Relaxed structures: P63/mmc Tl(0001) on P42/mnm RuO2(110)

7 cells of Tl(0001) on 4 of RuO2(110), with [1-100] along [001]; the film is strained by +3.2% and +2.6% in the plane and −3.0% along its normal. The learned potential PET-MAD placed the film on the substrate, for up to three pairs of terminations. DFT then relaxed up to 6 Å on each side of the interface, with the rest of the substrate held and the rest of the film rigid, and the same atoms of each slab alone.

The interface (O64Ru32Tl35), relaxed in r2SCAN+rVV10:
131
Lattice="-6.2205 0 0 -3.1103 -12.639 0 0 0 38.4" pbc="T T F"
O -6.225 -12.634 6.963
O -3.115 -12.634 6.963
O -6.225 -6.315 6.963
O -3.115 -6.315 6.963
O -7.775 -10.678 8.087
O -4.664 -10.678 8.087
O -7.773 -8.276 8.086
O -4.663 -8.276 8.086
Ru -4.668 -6.318 8.055
Ru -1.557 -6.318 8.055
O -4.664 -4.359 8.087
O -1.554 -4.359 8.087
O -4.663 -1.957 8.086
O -1.553 -1.957 8.086
Ru -4.668 0.001 8.055
Ru -1.557 0.001 8.055
Ru -6.218 -9.477 8.232
Ru -3.108 -9.477 8.232
Ru -6.218 -3.157 8.232
Ru -3.108 -3.157 8.232
O -9.329 -12.638 9.345
O -6.219 -12.638 9.345
O -6.219 -6.318 9.345
O -3.109 -6.318 9.345
O -6.222 -9.48 10.101
O -3.111 -9.48 10.101
O -6.222 -3.16 10.101
O -3.111 -3.16 10.101
Ru -9.329 -12.637 11.285
Ru -6.219 -12.637 11.285
O -7.774 -11.418 11.3
O -4.664 -11.418 11.3
Ru -7.776 -9.479 11.315
Ru -4.666 -9.479 11.315
O -7.774 -7.539 11.301
O -4.664 -7.539 11.301
Ru -6.219 -6.317 11.285
Ru -3.109 -6.317 11.285
O -4.664 -5.099 11.3
O -1.554 -5.099 11.3
Ru -4.666 -3.159 11.315
Ru -1.555 -3.159 11.315
O -4.664 -1.219 11.301
O -1.553 -1.219 11.301
O -6.22 -9.479 12.534
O -3.11 -9.479 12.534
O -6.22 -3.16 12.534
O -3.11 -3.16 12.534
O -6.221 -6.319 13.235
O -3.11 -6.319 13.235
O -3.11 0 13.235
O 0 0 13.235
O -7.773 -10.705 14.473
O -4.663 -10.706 14.473
Ru -6.219 -9.478 14.472
Ru -3.109 -9.479 14.476
O -7.776 -8.251 14.472
O -4.667 -8.251 14.471
Ru -4.666 -6.318 14.468
Ru -1.555 -6.318 14.469
O -4.661 -4.386 14.476
O -1.555 -4.386 14.476
Ru -6.219 -3.159 14.479
Ru -3.109 -3.159 14.477
O -4.668 -1.932 14.472
O -1.554 -1.933 14.473
Ru -4.664 0.001 14.465
Ru -1.556 -0.002 14.464
O -3.108 -12.626 15.673
O -6.221 -6.301 15.679
O -3.111 -6.329 15.681
O -3.111 -0.007 15.671
O -6.214 -9.474 16.395
O -3.11 -9.465 16.393
O -6.216 -3.167 16.403
O -3.107 -3.137 16.399
Ru -9.327 -12.63 17.57
Ru -6.215 -12.61 17.588
Ru -7.768 -9.462 17.615
Ru -4.666 -9.474 17.622
Ru -6.209 -6.316 17.595
Ru -3.101 -6.3 17.592
Ru -4.658 -3.139 17.627
Ru -1.554 -3.141 17.625
O -7.774 -11.398 17.658
O -4.661 -11.404 17.667
O -7.754 -7.534 17.664
O -4.669 -7.538 17.67
O -4.64 -5.074 17.674
O -1.569 -5.074 17.67
O -4.675 -1.211 17.653
O -1.532 -1.213 17.65
O -6.219 -9.533 18.834
O -3.108 -9.445 18.905
O -6.216 -3.212 18.893
O -3.105 -3.018 18.898
Tl -3.203 -7.53 20.329
Tl -6.319 -5.267 20.305
Tl -3.083 -0.844 20.31
Tl -2.858 -11.202 20.409
Tl -6.233 -1.773 20.715
Tl -3.167 -4.312 20.799
Tl -6.279 -8.663 20.907
Tl -7.301 -10.969 23.285
Tl -4.131 -9.213 23.264
Tl -1.155 -3.651 23.294
Tl -4.214 -1.926 23.331
Tl -7.559 -7.166 23.402
Tl -4.473 -5.658 23.395
Tl -1.193 -0.034 23.368
Tl -3.197 -10.956 25.991
Tl -6.307 -9.15 25.991
Tl -3.197 -7.344 25.991
Tl -6.307 -5.539 25.991
Tl -3.197 -3.733 25.991
Tl -6.307 -1.928 25.991
Tl -3.197 -0.122 25.991
Tl -7.339 -10.958 28.642
Tl -4.228 -9.153 28.642
Tl -7.339 -7.347 28.642
Tl -4.228 -5.542 28.642
Tl -1.118 -3.736 28.642
Tl -4.228 -1.93 28.642
Tl -1.118 -0.125 28.642
Tl -3.195 -10.958 31.372
Tl -6.305 -9.152 31.372
Tl -3.195 -7.347 31.372
Tl -6.305 -5.541 31.372
Tl -3.195 -3.736 31.372
Tl -6.305 -1.93 31.372
Tl -3.195 -0.124 31.372

The strained slab of P63/mmc Tl(0001) alone (Tl35), relaxed in r2SCAN+rVV10:
35
Lattice="-6.2205 0 0 -3.1103 -12.639 0 0 0 24" pbc="T T F"
Tl -3.425 -10.969 6.781
Tl -6.534 -9.164 6.781
Tl -3.424 -7.357 6.782
Tl -6.533 -5.551 6.782
Tl -3.424 -3.743 6.779
Tl -6.534 -1.939 6.782
Tl -3.425 -0.134 6.778
Tl -7.613 -10.908 9.449
Tl -4.502 -9.101 9.45
Tl -7.612 -7.296 9.45
Tl -4.501 -5.489 9.449
Tl -1.392 -3.685 9.449
Tl -4.503 -1.878 9.449
Tl -1.394 -0.073 9.449
Tl -3.441 -10.931 12.003
Tl -6.551 -9.126 12.003
Tl -3.441 -7.32 12.003
Tl -6.551 -5.515 12.003
Tl -3.441 -3.709 12.003
Tl -6.551 -1.904 12.003
Tl -3.441 -0.098 12.003
Tl -7.583 -10.934 14.654
Tl -4.473 -9.129 14.654
Tl -7.583 -7.323 14.654
Tl -4.473 -5.517 14.654
Tl -1.362 -3.712 14.654
Tl -4.473 -1.906 14.654
Tl -1.362 -0.101 14.654
Tl -3.439 -10.934 17.384
Tl -6.549 -9.128 17.384
Tl -3.439 -7.323 17.384
Tl -6.549 -5.517 17.384
Tl -3.439 -3.712 17.384
Tl -6.549 -1.906 17.384
Tl -3.439 -0.1 17.384
